Relaxed crystal structures

CsMg3PTe2 (P42/mmc), relaxed in r2SCAN:
{"group": "P4_2/mmc", "cell": {"a": 7.825, "c": 7.581}, "sites": [["Cs", "2c", 0, 0.5, 0], ["Mg", "2f", 0.5, 0.5, 0.25], ["Mg", "4j", 0.2077, 0, 0], ["P", "2e", 0, 0, 0.25], ["Te", "4k", 0.2397, 0.5, 0.5]]}

MgAl3PTe4 (P1), relaxed in r2SCAN:
{"group": "P1", "cell": {"a": 7.408, "b": 7.194, "c": 6.013, "alpha": 65.61, "beta": 65.65, "gamma": 79.39}, "sites": [["P", "1a", 0, 0, 0], ["Mg", "1a", 0.2964, 0.905, 0.1414], ["Al", "1a", 0.7341, 0.092, 0.3301], ["Al", "1a", 0.9208, 0.7188, 0.9488], ["Al", "1a", 0.1032, 0.2796, 0.5918], ["Te", "1a", 0.6288, 0.7828, 0.7845], ["Te", "1a", 0.4164, 0.2183, 0.2083], ["Te", "1a", 0.807, 0.4017, 0.4135], ["Te", "1a", 0.2251, 0.5831, 0.6296]]}

LiMg2Al2PTe4 (C2), relaxed in r2SCAN:
{"group": "C2", "cell": {"a": 14.074, "b": 6.217, "c": 9.559, "beta": 135.81}, "sites": [["P", "2a", 0, 0, 0], ["Li", "2b", 0, 0.7842, 0.5], ["Mg", "4c", 0.0917, 0.2485, 0.9087], ["Al", "4c", 0.8197, 0.7897, 0.7262], ["Te", "4c", 0.2089, 0.0441, 0.8008], ["Te", "4c", 0.6125, 0.0275, 0.4121]]}

LiMg2Al2PTe4 (C2), relaxed in r2SCAN:
{"group": "C2", "cell": {"a": 22.205, "b": 6.056, "c": 8.823, "beta": 102.42}, "sites": [["Mg", "2a", 0, 0.2689, 0], ["Mg", "2b", 0, 0.25, 0.5], ["Mg", "4c", 0.7069, 0.7271, 0.1284], ["Li", "4c", 0.8986, 0.7504, 0.2016], ["Al", "4c", 0.7906, 0.2404, 0.4192], ["Al", "4c", 0.6129, 0.2715, 0.3111], ["P", "4c", 0.7045, 0.4871, 0.369], ["Te", "4c", 0.8025, 0.0296, 0.1661], ["Te", "4c", 0.8924, 0.5207, 0.935], ["Te", "4c", 0.9935, 0.9823, 0.7479], ["Te", "4c", 0.1096, 0.5008, 0.5452]]}

LiMg2Al2PTe4 (Cc), relaxed in r2SCAN:
{"group": "Cc", "cell": {"a": 14.836, "b": 7.566, "c": 11.299, "beta": 113.44}, "sites": [["P", "4a", 0, 0.8187, 0], ["Te", "4a", 0.0845, 0.3392, 0.2056], ["Te", "4a", 0.1848, 0.8271, 0.3878], ["Te", "4a", 0.2954, 0.3399, 0.6217], ["Te", "4a", 0.3841, 0.8439, 0.7986], ["Mg", "4a", 0.8563, 0.8209, 0.0668], ["Al", "4a", 0.9459, 0.332, 0.3027], ["Mg", "4a", 0.035, 0.8577, 0.475], ["Al", "4a", 0.128, 0.3296, 0.6638], ["Li", "4a", 0.24, 0.8322, 0.8879]]}

CsMg4Al8P3Te12 (I-4), relaxed in r2SCAN:
{"group": "I-4", "cell": {"a": 12.044, "c": 11.859}, "sites": [["Cs", "2a", 0, 0, 0], ["P", "2b", 0, 0, 0.5], ["P", "4f", 0, 0.5, 0.491], ["Al", "8g", 0.3871, 0.377, 0.1171], ["Mg", "8g", 0.3769, 0.1196, 0.38], ["Al", "8g", 0.1082, 0.3815, 0.38], ["Te", "8g", 0.2594, 0.2389, 0.0072], ["Te", "8g", 0.2295, 0.0085, 0.2396], ["Te", "8g", -0.003, 0.2464, 0.2454]]}

LiMg2Al2PTe4 (P21), relaxed in r2SCAN:
{"group": "P2_1", "cell": {"a": 11.587, "b": 6.965, "c": 7.621, "beta": 109.17}, "sites": [["Te", "2a", 0.0264, 0.99, 0.1838], ["Te", "2a", 0.2043, -0.0012, 0.7504], ["P", "2a", 0.4097, 0.0115, 0.3823], ["Te", "2a", 0.6018, 0.9841, 0.9454], ["Te", "2a", 0.7729, 0.0112, 0.5533], ["Mg", "2a", 0.007, 0.3861, 0.1833], ["Li", "2a", 0.192, 0.3873, 0.7702], ["Al", "2a", 0.4237, 0.3584, 0.3901], ["Mg", "2a", 0.5968, 0.3864, 0.9395], ["Al", "2a", 0.7665, 0.3937, 0.5631]]}

LiMgBeAl2PTe4 (P21), relaxed in r2SCAN:
{"group": "P2_1", "cell": {"a": 11.592, "b": 6.794, "c": 7.106, "beta": 107.82}, "sites": [["Te", "2a", 0.0233, 0.985, 0.2147], ["Te", "2a", 0.2287, 0.9913, 0.7947], ["P", "2a", 0.4122, -0.0002, 0.356], ["Te", "2a", 0.5797, 0.0182, 0.9586], ["Te", "2a", 0.7743, 0.0028, 0.5739], ["Mg", "2a", -0.0031, 0.3888, 0.173], ["Li", "2a", 0.2086, 0.3885, 0.783], ["Al", "2a", 0.4285, 0.3554, 0.3821], ["Be", "2a", 0.5886, 0.3853, 0.9345], ["Al", "2a", 0.7592, 0.3916, 0.5564]]}

NaMg2Al2PTe4 (P21), relaxed in r2SCAN:
{"group": "P2_1", "cell": {"a": 12, "b": 6.947, "c": 7.744, "beta": 109.35}, "sites": [["Te", "2a", 0.0469, 0.995, 0.1776], ["Te", "2a", 0.2006, 0.9728, 0.7423], ["P", "2a", 0.4123, 0.0068, 0.3814], ["Te", "2a", 0.5823, 0.9802, 0.9335], ["Te", "2a", 0.7682, 0.009, 0.5805], ["Mg", "2a", 0.0079, 0.3864, 0.1878], ["Na", "2a", 0.1867, 0.4131, 0.7725], ["Al", "2a", 0.4285, 0.3534, 0.3896], ["Mg", "2a", 0.6034, 0.3825, 0.9415], ["Al", "2a", 0.7586, 0.3908, 0.565]]}

LiMg2Al2PTe4 (P21), relaxed in HSEsol:
{"group": "P2_1", "cell": {"a": 11.504, "b": 6.892, "c": 7.561, "beta": 109.24}, "sites": [["Te", "2a", 0.0258, 0.99, 0.1834], ["Te", "2a", 0.2046, 0.0024, 0.7497], ["P", "2a", 0.4097, 0.0125, 0.3821], ["Te", "2a", 0.6029, 0.9846, 0.9463], ["Te", "2a", 0.7725, 0.0118, 0.5515], ["Mg", "2a", 0.0068, 0.3883, 0.1847], ["Li", "2a", 0.1911, 0.3908, 0.77], ["Al", "2a", 0.4232, 0.36, 0.3898], ["Mg", "2a", 0.5965, 0.3887, 0.9402], ["Al", "2a", 0.7668, 0.395, 0.5633]]}

LiMg2Al2PTe4 (C2221), relaxed in r2SCAN:
{"group": "C222_1", "cell": {"a": 6.022, "b": 31.925, "c": 6.021}, "sites": [["P", "4a", 0.7514, 0, 0], ["Al", "4b", 0, 0.039, 0.25], ["Al", "4b", 0, 0.4613, 0.25], ["Te", "8c", 0.2482, 0.0877, -0.0025], ["Li", "4b", 0, 0.8565, 0.25], ["Mg", "4b", 0, 0.6483, 0.25], ["Te", "8c", 0.761, 0.1951, -0.0108], ["Mg", "4b", 0, 0.25, 0.25]]}

LiMg2Al2PTe4 (P21/c), relaxed in r2SCAN:
{"group": "P2_1/n", "cell": {"a": 22.156, "b": 6.93, "c": 7.686, "beta": 89.78}, "sites": [["Te", "4e", 0.014, 0.7543, 0.8441], ["Mg", "4e", 0.0062, 0.1537, 0.804], ["P", "4e", 0.2046, 0.7819, 0.8277], ["Al", "4e", 0.2126, 0.1277, 0.8092], ["Te", "4e", 0.3846, 0.779, 0.8411], ["Al", "4e", 0.3834, 0.1622, 0.8043], ["Te", "4e", 0.5987, 0.7544, 0.8651], ["Li", "4e", 0.5951, 0.15, 0.8023], ["Te", "4e", 0.8009, 0.7705, 0.8629], ["Mg", "4e", 0.7997, 0.1788, 0.8362]]}
